Relaxed point defects in Cu2ZnGeTe2Se2 (C2)

Each is one defect in a periodic cell, named by the atoms that it adds and removes. Nearby atoms may have rearranged, and its site needn't be the most stable one. Unless it was free, the lattice is the bulk crystal's, which may come from another functional.

One Se vacancy (Cu12Ge6Se11Te12Zn6, charge -2), relaxed in r2SCAN+rVV10:
47
Lattice="-3.8822 8.6707 -5.1716 3.8822 8.6707 5.1716 5.082 0 -10.3515" pbc="T T T"
Cu 2.435 5.783 -11.777
Cu 2.816 11.894 -11.457
Te 0.583 7.397 -11.165
Zn 5.127 14.478 -10.285
Zn 5.003 2.29 -9.793
Te 3.071 4.314 -9.777
Te 3.023 10.114 -9.751
Cu 1.077 8.633 -9.011
Se 5.733 7.229 -8.43
Se -0.711 10.133 -8.425
Se 5.766 13.023 -8.414
Ge 3.988 0.508 -8.045
Ge 3.775 5.915 -7.85
Ge 3.764 11.751 -7.799
Se 1.855 7.26 -7.197
Se 1.73 13.012 -7.157
Cu 0.047 5.825 -6.554
Cu 6.443 8.614 -6.628
Cu -0.076 11.547 -6.573
Te 4.514 4.334 -5.885
Te -1.834 7.373 -5.768
Te 4.616 10.22 -5.85
Zn 2.671 8.571 -5.253
Zn 2.519 14.441 -5.287
Zn 2.418 2.8 -5.229
Te 0.682 10.176 -4.578
Te 0.512 4.423 -4.482
Te 6.955 7.278 -4.538
Cu 5.06 5.738 -3.816
Cu -0.89 8.502 -3.752
Cu 5.003 11.622 -3.737
Se 3.303 7.275 -3.358
Se 3.228 13.139 -3.246
Ge 1.201 0.165 -2.622
Ge 1.339 11.759 -2.579
Ge 1.424 5.832 -2.325
Se 5.72 10.135 -2.02
Se -0.743 7.173 -1.894
Se -0.555 13.174 -1.946
Cu 3.934 8.64 -1.526
Te 2.042 10.138 -0.641
Te 1.77 3.898 -0.265
Zn -0.004 8.581 -0.057
Te 4.301 7.253 0.561
Cu 2.433 5.716 1.352
Cu 2.506 11.538 1.452
Se 3.169 10.106 3.277

One Te vacancy (Cu12Ge6Se12Te11Zn6, charge -2), loosely relaxed in r2SCAN+rVV10:
47
Lattice="-3.8822 8.6707 -5.1716 3.8822 8.6707 5.1716 5.082 0 -10.3515" pbc="T T T"
Se 1.891 10.209 -13.582
Cu 2.915 11.384 -11.879
Cu 2.573 5.796 -11.763
Te 0.646 7.305 -11.085
Zn 4.956 8.636 -10.361
Zn 5.06 2.859 -10.327
Te 3.13 4.466 -9.671
Te 2.927 10.233 -9.707
Cu 1.187 8.541 -8.934
Se 5.666 7.263 -8.501
Se 5.854 12.99 -8.382
Se -0.633 10.031 -8.328
Ge 3.86 11.729 -7.756
Ge 4.066 5.655 -7.388
Se 1.985 7.158 -7.174
Se 1.872 12.993 -7.049
Cu 6.449 8.653 -6.721
Cu 0.063 5.856 -6.635
Cu 0.022 11.544 -6.602
Te 4.636 10.164 -5.795
Te -1.852 7.271 -5.737
Zn 2.6 8.554 -5.302
Zn 2.598 14.42 -5.132
Zn 2.172 2.469 -4.958
Te 6.776 6.87 -4.94
Te 0.599 4.437 -4.579
Te 0.595 10.131 -4.596
Cu 5.086 11.668 -3.79
Cu -1.352 8.793 -3.739
Cu 5.128 5.963 -3.358
Se 3.218 7.267 -3.248
Se 3.24 13.057 -3.203
Ge 7.518 8.806 -2.859
Ge 1.236 5.997 -2.555
Ge 1.266 11.744 -2.639
Ge 1.235 0.097 -2.54
Se -0.756 7.305 -1.986
Se -0.69 13.107 -1.988
Se 5.619 10.302 -1.918
Cu 3.922 8.698 -1.447
Te 2.044 4.392 -0.651
Te 1.95 10.153 -0.658
Zn 0.041 14.306 0.041
Te 4.385 7.279 0.611
Cu 2.443 5.838 1.398
Cu 2.61 11.539 1.376
Se 3.21 10.13 3.219

One Cu vacancy (Cu11Ge6Se12Te12Zn6, charge -1), relaxed in r2SCAN+rVV10:
47
Lattice="-3.8822 8.6707 -5.1716 3.8822 8.6707 5.1716 5.082 0 -10.3515" pbc="T T T"
Se 1.914 10.041 -13.594
Cu 2.658 5.817 -11.806
Cu 2.572 11.524 -11.85
Te 0.692 7.264 -11.006
Zn 5.101 2.763 -10.315
Te 3.061 10.149 -9.751
Te 3.077 4.389 -9.746
Cu 1.171 8.652 -8.93
Se 5.753 7.246 -8.41
Se -0.662 10.115 -8.399
Se 5.78 13.024 -8.392
Ge 3.822 0.191 -7.781
Ge 3.804 5.94 -7.768
Ge 3.826 11.708 -7.786
Se 1.838 7.222 -7.13
Se 1.853 12.97 -7.131
Cu -0.071 5.823 -6.578
Cu 6.447 8.668 -6.6
Cu 0.083 11.456 -6.54
Te 4.591 4.368 -5.826
Te 4.532 10.152 -5.799
Te -1.808 7.428 -5.698
Zn 2.541 2.809 -5.174
Zn 2.453 8.616 -5.156
Zn 2.537 14.371 -5.192
Te 0.521 4.382 -4.552
Te 6.94 7.256 -4.543
Te 0.375 10.082 -4.445
Cu 5.055 11.578 -3.76
Cu 5.054 5.749 -3.742
Se 3.216 7.205 -3.23
Se 3.224 13.043 -3.216
Ge 1.282 0.121 -2.581
Ge 1.266 5.904 -2.552
Ge 1.272 11.708 -2.632
Se -0.639 7.257 -2.077
Se 5.73 10.138 -1.969
Se -0.654 13.03 -1.938
Cu 3.902 8.661 -1.461
Te 2.063 4.337 -0.618
Te 2.028 10.169 -0.644
Zn 0.001 8.536 -0.082
Zn 0.083 14.424 -0.016
Te 4.382 7.265 0.612
Cu 2.495 5.766 1.438
Cu 2.516 11.552 1.422
Se 3.207 10.114 3.202

One Ge vacancy (Cu12Ge5Se12Te12Zn6, charge -4), loosely relaxed in r2SCAN+rVV10:
47
Lattice="-3.8822 8.6707 -5.1716 3.8822 8.6707 5.1716 5.082 0 -10.3515" pbc="T T T"
Se 1.833 10.04 -13.504
Cu 2.59 11.536 -11.865
Cu 2.464 5.8 -11.715
Te 0.6 7.388 -11.139
Zn 4.998 8.577 -10.356
Zn 4.944 14.455 -10.325
Zn 5.145 2.698 -10.171
Te 3.07 4.344 -9.731
Te 2.977 10.159 -9.728
Cu 1.096 8.582 -8.982
Se 5.741 7.244 -8.39
Se -0.669 10.143 -8.415
Se 5.777 13.037 -8.407
Ge 3.814 5.883 -7.764
Ge 3.813 11.718 -7.764
Se 1.884 7.243 -7.138
Se 1.848 13.036 -7.122
Cu 0.033 5.785 -6.612
Cu 0.032 11.552 -6.601
Cu 6.522 8.583 -6.543
Te 4.558 4.34 -5.8
Te -1.851 7.279 -5.797
Te 4.645 10.161 -5.798
Zn 2.479 2.7 -5.361
Zn 2.626 8.576 -5.171
Zn 2.678 14.454 -5.201
Te 0.574 10.129 -4.56
Te 0.535 4.38 -4.549
Te 7.023 7.389 -4.388
Cu 5.162 5.797 -3.815
Cu -1.388 8.726 -3.721
Cu 5.048 11.539 -3.662
Se 3.282 7.216 -3.21
Se 3.213 13.034 -3.237
Ge 1.27 0.168 -2.589
Ge 1.273 5.964 -2.589
Ge 1.273 11.723 -2.589
Se -0.737 7.216 -1.966
Se 5.793 10.038 -2.025
Se -0.666 13.035 -1.94
Cu 3.93 8.726 -1.454
Te 2.008 4.38 -0.629
Te 1.967 10.129 -0.616
Te 4.391 7.278 0.619
Cu 2.508 5.784 1.436
Cu 2.511 11.551 1.426
Se 3.21 10.141 3.238

One Ge vacancy (Cu12Ge5Se12Te12Zn6, charge -3, atomic moments summing to 0.8 μB), loosely relaxed in r2SCAN+rVV10:
47
Lattice="-3.8822 8.6707 -5.1716 3.8822 8.6707 5.1716 5.082 0 -10.3515" pbc="T T T"
Se 1.842 10.055 -13.503
Cu 2.594 11.551 -11.877
Cu 2.451 5.816 -11.702
Te 0.583 7.4 -11.144
Zn 5.007 8.563 -10.354
Zn 4.949 14.442 -10.313
Zn 5.128 2.696 -10.183
Te 3.061 4.341 -9.736
Te 2.992 10.164 -9.736
Cu 1.12 8.591 -8.99
Se 5.748 7.236 -8.385
Se -0.665 10.127 -8.413
Se 5.775 13.039 -8.39
Ge 3.812 5.881 -7.764
Ge 3.812 11.709 -7.764
Se 1.877 7.237 -7.143
Se 1.849 13.039 -7.138
Cu 0.022 5.791 -6.598
Cu 0.038 11.553 -6.612
Cu 6.504 8.59 -6.537
Te 4.564 4.339 -5.793
Te -1.86 7.282 -5.782
Te 4.633 10.164 -5.792
Zn 2.497 2.696 -5.345
Zn 2.617 8.564 -5.173
Zn 2.677 14.441 -5.215
Te 0.536 4.361 -4.557
Te 0.562 10.135 -4.564
Te 7.041 7.399 -4.384
Cu 5.174 5.814 -3.826
Cu -1.382 8.726 -3.709
Cu 5.035 11.552 -3.651
Se 3.281 7.208 -3.211
Se 3.209 13.049 -3.233
Ge 1.271 0.158 -2.589
Ge 1.272 5.937 -2.588
Ge 1.272 11.721 -2.589
Se -0.738 7.208 -1.966
Se 5.782 10.054 -2.025
Se -0.665 13.049 -1.943
Cu 3.924 8.725 -1.467
Te 2.007 4.362 -0.619
Te 1.98 10.134 -0.613
Te 4.404 7.281 0.604
Cu 2.521 5.792 1.423
Cu 2.505 11.553 1.436
Se 3.207 10.126 3.236

One interstitial Se atom (Cu12Ge6Se13Te12Zn6, charge -2), loosely relaxed in r2SCAN+rVV10:
49
Lattice="-3.8822 8.6707 -5.1716 3.8822 8.6707 5.1716 5.082 0 -10.3515" pbc="T T T"
Se 1.941 10.071 -13.555
Cu 2.612 5.716 -11.929
Cu 2.656 11.443 -11.774
Te 0.813 7.29 -10.927
Zn 4.797 14.335 -10.424
Te 3.157 4.079 -10.082
Te 3.086 10.085 -9.707
Cu 0.976 8.95 -8.967
Se 5.716 13.044 -8.556
Se -0.838 10.368 -8.499
Se 5.966 7.211 -8.434
Se 2.265 5.863 -8.314
Ge 3.847 11.702 -7.806
Ge 3.834 0.124 -7.742
Se 1.937 12.991 -7.087
Ge 4.05 6.644 -6.952
Se 0.994 7.736 -6.938
Cu 6.572 8.716 -6.674
Cu -0.453 5.843 -6.568
Cu 0.108 11.516 -6.606
Te 4.561 10.113 -5.899
Te 4.698 4.304 -5.812
Te -2.244 7.353 -5.75
Zn 2.744 8.275 -5.404
Zn 2.498 3.005 -5.346
Zn 2.692 14.34 -5.157
Te 0.463 4.502 -4.643
Te 0.641 10.061 -4.599
Te 6.788 7.316 -4.533
Cu 5.035 11.497 -3.869
Cu -1.294 8.666 -3.765
Cu 5.029 5.67 -3.691
Se 3.236 7.197 -3.219
Se 3.215 12.955 -3.181
Ge 1.258 0.187 -2.688
Ge 1.234 11.651 -2.65
Ge 1.271 5.922 -2.6
Se -0.663 7.23 -1.966
Se 5.763 10.175 -2.024
Se -0.714 12.96 -2.036
Cu 3.949 8.713 -1.486
Te 2.118 4.36 -0.664
Te 2.014 10.136 -0.657
Zn 0.19 2.697 -0.023
Zn 0.044 8.517 0.052
Te 4.514 7.25 0.524
Cu 2.526 11.61 1.348
Cu 2.663 5.751 1.356
Se 3.251 10.197 3.128

One interstitial Se atom (Cu12Ge6Se13Te12Zn6, charge -1, atomic moments summing to 0.8 μB), loosely relaxed in r2SCAN+rVV10:
49
Lattice="-3.8822 8.6707 -5.1716 3.8822 8.6707 5.1716 5.082 0 -10.3515" pbc="T T T"
Se 1.928 10.087 -13.555
Cu 2.581 5.736 -11.928
Cu 2.671 11.441 -11.766
Te 0.777 7.299 -10.958
Zn 4.854 14.333 -10.434
Te 3.123 4.078 -10.098
Te 3.096 10.074 -9.707
Cu 0.941 8.982 -9.033
Se -0.853 10.373 -8.472
Se 5.712 13.029 -8.548
Se 5.968 7.199 -8.413
Se 2.269 5.887 -8.332
Ge 3.83 0.126 -7.767
Ge 3.833 11.699 -7.806
Se 1.914 12.983 -7.099
Se 1.036 7.769 -6.999
Ge 4.062 6.633 -6.924
Cu 6.575 8.72 -6.676
Cu -0.356 5.866 -6.611
Cu 0.09 11.52 -6.572
Te 4.575 10.114 -5.89
Te 4.69 4.288 -5.813
Te -2.179 7.344 -5.748
Zn 2.711 8.309 -5.36
Zn 2.495 2.99 -5.325
Zn 2.664 14.338 -5.182
Te 0.459 4.503 -4.646
Te 6.825 7.308 -4.558
Te 0.616 10.057 -4.575
Cu 5.026 11.495 -3.847
Cu 5.053 5.681 -3.716
Cu -1.322 8.658 -3.722
Se 3.245 7.185 -3.214
Se 3.201 12.966 -3.197
Ge 1.253 0.183 -2.676
Ge 1.277 5.906 -2.601
Ge 1.236 11.637 -2.635
Se 5.768 10.171 -2.017
Se -0.708 12.958 -2.037
Se -0.662 7.208 -1.947
Cu 3.947 8.712 -1.492
Te 2.091 4.369 -0.642
Te 2.017 10.126 -0.65
Zn 0.168 2.692 -0.032
Zn 0.051 8.487 0.067
Te 4.513 7.26 0.527
Cu 2.525 11.605 1.341
Cu 2.676 5.76 1.366
Se 3.252 10.194 3.126

One interstitial Te atom (Cu12Ge6Se12Te13Zn6, charge -2), loosely relaxed in r2SCAN+rVV10:
49
Lattice="-3.8822 8.6707 -5.1716 3.8822 8.6707 5.1716 5.082 0 -10.3515" pbc="T T T"
Se 1.94 10.041 -13.54
Ge -0.035 8.761 -12.829
Cu 2.608 5.775 -11.996
Cu 2.621 11.456 -11.786
Te 0.838 7.203 -10.806
Zn 4.766 14.369 -10.427
Te 3.311 4.081 -10.243
Te 3.088 10.105 -9.717
Cu 1.016 8.958 -8.934
Se 5.711 13.059 -8.581
Se -0.836 10.353 -8.529
Se 5.978 7.215 -8.449
Te 2.122 5.637 -8.224
Ge 3.853 11.718 -7.806
Se 1.927 12.979 -7.092
Ge 4.11 6.694 -6.914
Se 0.987 7.84 -6.854
Cu 6.543 8.722 -6.668
Cu -0.389 5.844 -6.619
Cu 0.115 11.49 -6.636
Te 4.572 10.168 -5.866
Te 4.695 4.328 -5.786
Te -2.236 7.312 -5.786
Zn 2.482 3.019 -5.361
Zn 2.754 8.347 -5.338
Zn 2.648 14.307 -5.144
Te 0.448 4.505 -4.628
Te 0.594 10.065 -4.59
Te 6.789 7.344 -4.504
Cu 5.159 11.618 -3.878
Cu -1.327 8.631 -3.801
Cu 5.04 5.687 -3.677
Se 3.235 7.2 -3.204
Se 3.106 12.901 -3.179
Ge 1.276 0.155 -2.72
Ge 1.267 5.921 -2.592
Ge 1.131 11.636 -2.623
Se -0.648 7.262 -1.977
Se 5.772 10.204 -2.049
Se -0.77 12.991 -2.027
Cu 3.953 8.753 -1.508
Te 2.14 4.338 -0.678
Te 1.997 10.138 -0.654
Zn 0.276 2.587 -0.054
Zn 0.04 8.528 0.054
Te 4.505 7.257 0.482
Cu 2.671 5.751 1.327
Cu 2.519 11.604 1.353
Se 3.271 10.15 3.097

One interstitial Te atom (Cu12Ge6Se12Te13Zn6, charge -1, atomic moments summing to 0.8 μB), loosely relaxed in r2SCAN+rVV10:
49
Lattice="-3.8822 8.6707 -5.1716 3.8822 8.6707 5.1716 5.082 0 -10.3515" pbc="T T T"
Se 1.934 10.06 -13.548
Cu 2.58 5.783 -11.984
Cu 2.647 11.435 -11.766
Te 0.766 7.265 -10.93
Zn 4.84 14.342 -10.439
Te 3.251 4.061 -10.238
Te 3.106 10.075 -9.711
Cu 0.97 8.967 -9.036
Se 5.703 13.027 -8.566
Se -0.845 10.353 -8.489
Se 5.964 7.195 -8.417
Te 2.128 5.733 -8.288
Ge 3.837 11.697 -7.802
Ge 3.824 0.132 -7.738
Se 1.91 12.965 -7.107
Ge 4.123 6.672 -6.855
Se 1.021 7.893 -6.918
Cu -0.237 5.866 -6.66
Cu 6.544 8.717 -6.661
Cu 0.086 11.507 -6.591
Te 4.687 4.284 -5.785
Te -2.152 7.283 -5.781
Te 4.58 10.16 -5.837
Zn 2.476 2.998 -5.31
Zn 2.707 8.383 -5.287
Zn 2.623 14.322 -5.191
Te 0.441 4.495 -4.62
Te 0.575 10.073 -4.56
Te 6.837 7.314 -4.538
Cu -1.348 8.623 -3.762
Cu 5.117 11.653 -3.834
Cu 5.065 5.689 -3.704
Se 3.249 7.188 -3.201
Se 3.089 12.937 -3.203
Ge 1.282 0.139 -2.704
Ge 1.273 5.918 -2.6
Ge 1.148 11.633 -2.601
Se -0.651 7.234 -1.953
Se 5.767 10.211 -2.035
Se -0.763 12.978 -2.028
Cu 3.959 8.744 -1.512
Te 2.106 4.367 -0.66
Te 2.012 10.128 -0.65
Zn 0.26 2.598 -0.068
Zn 0.06 8.501 0.07
Te 4.497 7.261 0.492
Cu 2.674 5.759 1.35
Cu 2.516 11.589 1.36
Se 3.278 10.133 3.101

One interstitial Cu atom (Cu13Ge6Se12Te12Zn6, charge +1), relaxed in r2SCAN+rVV10:
49
Lattice="-3.8822 8.6707 -5.1716 3.8822 8.6707 5.1716 5.082 0 -10.3515" pbc="T T T"
Se 1.931 10.027 -13.657
Cu 2.541 5.797 -11.886
Cu 2.447 11.531 -11.88
Te 0.714 7.252 -10.944
Zn 5.068 8.652 -10.357
Te 3.076 4.451 -9.724
Te 3.023 10.209 -9.746
Cu 1.185 8.69 -8.916
Se 5.786 7.297 -8.414
Se -0.648 10.129 -8.378
Se 5.763 12.999 -8.43
Ge 3.814 0.064 -7.765
Cu 3.811 2.759 -7.77
Ge 3.816 6.063 -7.764
Ge 3.815 11.726 -7.765
Se 1.843 7.294 -7.115
Se 1.866 12.999 -7.1
Cu 0.042 5.789 -6.631
Cu 6.445 8.692 -6.613
Cu 0.023 11.55 -6.604
Te 4.551 4.446 -5.807
Te -1.86 7.25 -5.82
Te 4.606 10.208 -5.782
Zn 2.562 8.649 -5.173
Zn 2.501 2.815 -5.112
Zn 2.56 14.347 -5.145
Te 0.486 4.399 -4.558
Te 6.911 7.252 -4.585
Te 0.518 10.177 -4.544
Cu -1.225 8.556 -3.759
Cu 5.18 11.535 -3.652
Cu 5.086 5.793 -3.648
Se 3.208 7.21 -3.266
Se 3.259 12.988 -3.209
Ge 1.275 0.165 -2.588
Ge 1.273 5.917 -2.589
Ge 1.272 11.729 -2.587
Se -0.715 12.988 -1.967
Se -0.661 7.211 -1.912
Se 5.698 10.029 -1.873
Cu 3.775 8.556 -1.421
Te 2.059 4.399 -0.62
Te 2.033 10.178 -0.635
Zn 0.042 2.816 -0.064
Zn -0.019 14.348 -0.03
Te 4.405 7.252 0.645
Cu 2.526 11.549 1.428
Cu 2.504 5.789 1.454
Se 3.197 10.129 3.201

One interstitial Zn atom (Cu12Ge6Se12Te12Zn7, charge +1, atomic moments summing to 0.7 μB), relaxed in r2SCAN+rVV10:
49
Lattice="-3.8822 8.6707 -5.1716 3.8822 8.6707 5.1716 5.082 0 -10.3515" pbc="T T T"
Se 1.889 10.117 -13.573
Cu 2.644 5.698 -11.82
Cu 2.579 11.526 -11.786
Te 0.712 7.198 -11.047
Zn 5.049 14.359 -10.38
Zn 5.088 2.902 -10.275
Te 3.072 10.084 -9.771
Te 3.051 4.429 -9.683
Cu 1.167 8.61 -8.931
Zn -0.799 7.196 -8.463
Se 5.831 7.241 -8.385
Se -0.657 10.119 -8.403
Se 5.692 13.027 -8.432
Ge 3.798 0.181 -7.793
Ge 3.868 5.954 -7.756
Ge 3.799 11.647 -7.815
Se 1.822 12.927 -7.254
Se 1.932 7.274 -7.072
Cu 0.057 5.822 -6.59
Cu 6.378 8.702 -6.591
Cu 0.023 11.51 -6.614
Te 4.606 4.38 -5.816
Te -1.906 7.322 -5.789
Te 4.51 10.191 -5.774
Zn 2.569 14.166 -5.368
Zn 2.582 2.809 -5.194
Zn 2.524 8.634 -5.081
Te 0.525 4.366 -4.566
Te 6.924 7.287 -4.569
Te 0.483 10.174 -4.522
Cu 5.051 5.795 -3.776
Cu -1.358 8.657 -3.696
Cu 5.091 11.57 -3.728
Se 3.233 7.226 -3.202
Se 3.231 13.006 -3.233
Ge 1.288 5.916 -2.601
Ge 0.999 0.387 -2.527
Ge 1.264 11.685 -2.544
Se -0.655 7.204 -1.958
Se 5.741 10.127 -1.957
Se -0.682 12.986 -1.953
Cu 3.975 8.626 -1.405
Te 2.049 4.373 -0.642
Te 2.076 10.128 -0.601
Zn 0.052 8.54 -0.01
Te 4.498 7.187 0.62
Cu 2.553 5.746 1.43
Cu 2.461 11.624 1.402
Se 2.93 10.377 3.351

One interstitial Ge atom (Cu12Ge7Se12Te12Zn6, charge +1, atomic moments summing to 0.7 μB), relaxed in r2SCAN+rVV10:
49
Lattice="-3.8822 8.6707 -5.1716 3.8822 8.6707 5.1716 5.082 0 -10.3515" pbc="T T T"
Se 1.913 10.119 -13.613
Cu 2.664 5.701 -11.826
Cu 2.617 11.497 -11.822
Te 0.762 7.25 -11.109
Zn 5.025 14.333 -10.365
Zn 5.09 2.879 -10.309
Te 3.145 10.115 -9.779
Te 3.062 4.414 -9.695
Cu 1.287 8.661 -8.94
Ge -0.634 7.207 -8.413
Se 5.849 7.21 -8.401
Se -0.629 10.127 -8.402
Se 5.725 13.018 -8.425
Ge 3.827 0.177 -7.846
Ge 3.914 5.907 -7.753
Ge 3.829 11.661 -7.799
Se 1.862 12.953 -7.233
Se 1.989 7.252 -7.075
Cu 0.094 5.764 -6.56
Cu 6.375 8.678 -6.62
Cu 0.068 11.516 -6.618
Te 4.632 4.32 -5.819
Te -1.939 7.305 -5.764
Te 4.525 10.176 -5.78
Zn 2.578 14.227 -5.34
Zn 2.597 2.781 -5.21
Zn 2.539 8.623 -5.082
Te 0.55 4.333 -4.55
Te 6.911 7.273 -4.595
Te 0.497 10.159 -4.534
Cu 5.058 5.761 -3.796
Cu -1.337 8.651 -3.701
Cu 5.11 11.546 -3.737
Se 3.25 7.202 -3.222
Se 3.218 12.942 -3.221
Ge 1 0.351 -2.552
Ge 1.303 5.909 -2.608
Ge 1.263 11.646 -2.54
Se -0.638 7.202 -1.962
Se 5.767 10.102 -1.972
Se -0.665 12.976 -1.965
Cu 3.983 8.612 -1.445
Te 2.062 4.349 -0.667
Te 2.106 10.108 -0.605
Zn 0.088 8.527 -0.01
Te 4.425 7.181 0.591
Cu 2.54 5.707 1.411
Cu 2.476 11.597 1.399
Se 2.931 10.341 3.34

Se in place of one Cu atom (Cu11Ge6Se13Te12Zn6, charge +1), loosely relaxed in r2SCAN+rVV10:
48
Lattice="-3.8822 8.6707 -5.1716 3.8822 8.6707 5.1716 5.082 0 -10.3515" pbc="T T T"
Cu 2.615 5.866 -11.916
Cu 3.046 11.609 -11.67
Te 0.713 7.328 -11.091
Te 2.986 4.484 -9.844
Te 3.076 10.113 -9.645
Cu 1.119 8.628 -8.956
Se 4.904 1.907 -8.455
Se 5.766 7.174 -8.412
Se -0.669 10.1 -8.415
Se 5.82 12.962 -8.382
Ge 3.839 5.84 -7.769
Ge 3.873 11.653 -7.71
Se 1.887 7.195 -7.183
Se 1.908 12.936 -7.074
Cu -0.025 5.848 -6.573
Cu 6.425 8.581 -6.599
Cu 0.097 11.454 -6.58
Te 4.691 4.258 -5.836
Te -1.728 7.506 -5.664
Te 4.583 10.101 -5.725
Zn 2.582 2.752 -5.233
Zn 2.604 8.426 -5.177
Zn 2.625 14.347 -5.175
Te 0.57 4.332 -4.602
Te 6.924 7.108 -4.611
Te 0.581 10.061 -4.561
Cu 5.101 11.59 -3.76
Cu 5.071 5.596 -3.73
Se 3.287 7.096 -3.222
Se 3.3 13.049 -3.195
Se -1.903 9.774 -2.792
Ge 7.375 8.735 -2.662
Ge 1.309 0.062 -2.608
Ge 1.35 5.792 -2.58
Ge 1.35 11.701 -2.627
Se -0.531 7.16 -2.058
Se 5.532 10.094 -1.953
Se -0.427 13.192 -1.925
Cu 3.77 8.583 -1.435
Te 2.079 4.264 -0.59
Te 1.957 10.128 -0.638
Zn -0.13 2.89 -0.38
Zn -0.012 8.459 -0.036
Zn 0.238 14.472 0.076
Te 4.443 7.209 0.576
Cu 2.53 5.76 1.416
Cu 2.558 11.535 1.361
Se 3.147 9.999 3.074

Te in place of one Cu atom (Cu11Ge6Se12Te13Zn6, charge +1), loosely relaxed in r2SCAN+rVV10:
48
Lattice="-3.8822 8.6707 -5.1716 3.8822 8.6707 5.1716 5.082 0 -10.3515" pbc="T T T"
Se 1.582 10.423 -13.655
Cu 2.375 5.909 -11.819
Cu 2.571 11.666 -11.828
Te 0.535 7.375 -10.946
Te 3.131 10.12 -9.871
Te 2.947 4.447 -9.769
Cu 1.207 8.754 -8.944
Se -0.66 10.177 -8.489
Se 5.738 13.067 -8.417
Se 5.872 7.202 -8.269
Ge 3.683 0.278 -7.812
Ge 3.824 5.951 -7.792
Ge 3.82 11.646 -7.849
Se 1.853 7.252 -7.202
Se 1.845 12.895 -7.168
Cu -0.049 5.863 -6.646
Cu 0.127 11.338 -6.556
Cu 6.459 8.697 -6.517
Te -1.809 7.5 -5.855
Te 4.551 4.418 -5.805
Te 4.542 10.177 -5.811
Zn 2.517 2.854 -5.26
Zn 2.522 8.585 -5.249
Zn 2.489 14.244 -5.248
Te 0.503 4.415 -4.627
Te 7.023 7.261 -4.538
Te 0.41 9.968 -4.435
Cu 4.991 11.613 -3.766
Cu 5.158 5.748 -3.728
Se 3.358 7.261 -3.316
Se 3.163 13.053 -3.228
Ge 1.293 0.152 -2.736
Ge 1.609 5.753 -2.704
Te -1.817 8.191 -2.569
Ge 1.244 11.681 -2.636
Se 5.619 10.173 -1.988
Se -0.636 13.054 -1.978
Cu 3.833 8.669 -1.482
Se -0.136 6.668 -1.348
Te 2.173 4.238 -0.642
Te 2.073 10.238 -0.629
Zn -0.103 2.919 -0.258
Zn 0.158 14.443 -0.078
Zn 0.212 8.625 0.188
Te 4.409 7.244 0.494
Cu 2.559 5.751 1.37
Cu 2.501 11.652 1.437
Se 3.176 10.101 3.09

Te in place of one Cu atom (Cu11Ge6Se12Te13Zn6, charge +2, atomic moments summing to 0.7 μB), loosely relaxed in r2SCAN+rVV10:
48
Lattice="-3.8822 8.6707 -5.1716 3.8822 8.6707 5.1716 5.082 0 -10.3515" pbc="T T T"
Cu 2.557 5.768 -11.901
Cu 2.699 11.432 -11.798
Te 0.757 7.351 -11.096
Zn 5.142 8.535 -10.241
Te 2.932 4.448 -9.784
Te 3.048 10.092 -9.646
Cu 1.129 8.594 -8.924
Se 5.11 2.039 -8.477
Se 5.786 12.984 -8.455
Se -0.655 10.085 -8.42
Se 5.817 7.176 -8.335
Ge 3.855 5.863 -7.775
Ge 3.85 11.699 -7.755
Se 1.899 7.168 -7.172
Se 1.9 12.976 -7.076
Cu 0.027 5.784 -6.599
Cu 6.404 8.639 -6.561
Cu 0.093 11.476 -6.626
Te 4.65 4.35 -5.755
Te -1.785 7.359 -5.789
Te 4.547 10.157 -5.759
Zn 2.582 2.776 -5.206
Zn 2.635 8.434 -5.234
Zn 2.612 14.403 -5.191
Te 0.551 4.335 -4.59
Te 6.979 7.244 -4.557
Te 0.592 10.095 -4.589
Cu 5.152 5.716 -3.691
Cu 5.011 11.582 -3.723
Se 3.331 7.19 -3.25
Se 3.212 13.055 -3.219
Te -1.693 9.207 -2.866
Ge 1.466 5.811 -2.658
Ge 1.285 0.111 -2.621
Ge 7.496 8.9 -2.621
Ge 1.295 11.716 -2.61
Se -0.644 13.011 -1.964
Se 5.575 10.137 -1.926
Se -0.44 6.967 -1.762
Cu 3.821 8.612 -1.413
Te 1.987 10.148 -0.65
Te 2.11 4.311 -0.64
Zn -0.135 3.02 -0.433
Zn 0.106 14.408 -0.04
Te 4.424 7.227 0.594
Cu 2.542 5.741 1.422
Cu 2.536 11.54 1.379
Se 3.141 10.039 3.106

Te in place of one Zn atom (Cu12Ge6Se12Te13Zn5, charge +2), relaxed in r2SCAN+rVV10:
48
Lattice="-3.8822 8.6707 -5.1716 3.8822 8.6707 5.1716 5.082 0 -10.3515" pbc="T T T"
Se 2.021 9.974 -13.005
Ge -0.031 8.714 -12.752
Cu 2.614 5.805 -11.736
Cu 2.702 11.76 -11.569
Te 0.689 7.15 -10.78
Te 3.101 4.378 -9.737
Te 3.098 10.17 -9.656
Cu 1.161 8.734 -8.852
Se 5.755 7.243 -8.362
Se -0.705 10.129 -8.401
Se 5.703 13.094 -8.351
Ge 3.827 5.923 -7.748
Ge 3.826 11.689 -7.707
Se 1.863 13.03 -7.202
Se 1.855 7.24 -7.145
Cu 0.003 11.663 -6.659
Cu -0.011 5.871 -6.6
Cu 6.423 8.732 -6.616
Te 4.565 4.424 -5.757
Te -1.903 7.353 -5.806
Te 4.571 10.191 -5.711
Zn 2.543 2.811 -5.176
Zn 2.542 8.567 -5.175
Zn 2.547 14.222 -5.179
Te 0.523 4.423 -4.595
Te 0.515 10.193 -4.643
Te 6.995 7.354 -4.546
Cu 5.101 5.876 -3.754
Cu -1.328 8.727 -3.733
Cu 5.086 11.657 -3.693
Se 3.232 7.239 -3.206
Se 3.227 13.029 -3.154
Ge 1.26 5.921 -2.604
Ge 1.262 11.689 -2.647
Se -0.665 7.241 -1.987
Se 5.794 10.126 -1.951
Se -0.615 13.092 -1.998
Cu 3.93 8.73 -1.496
Te 1.99 10.167 -0.698
Te 1.985 4.378 -0.61
Te 0.001 1.99 -0.008
Zn 0.002 8.561 0.001
Zn 0.004 14.384 0
Te 4.404 7.145 0.427
Cu 2.381 11.764 1.211
Cu 2.478 5.806 1.39
Ge 5.122 8.713 2.398
Se 3.068 9.971 2.641
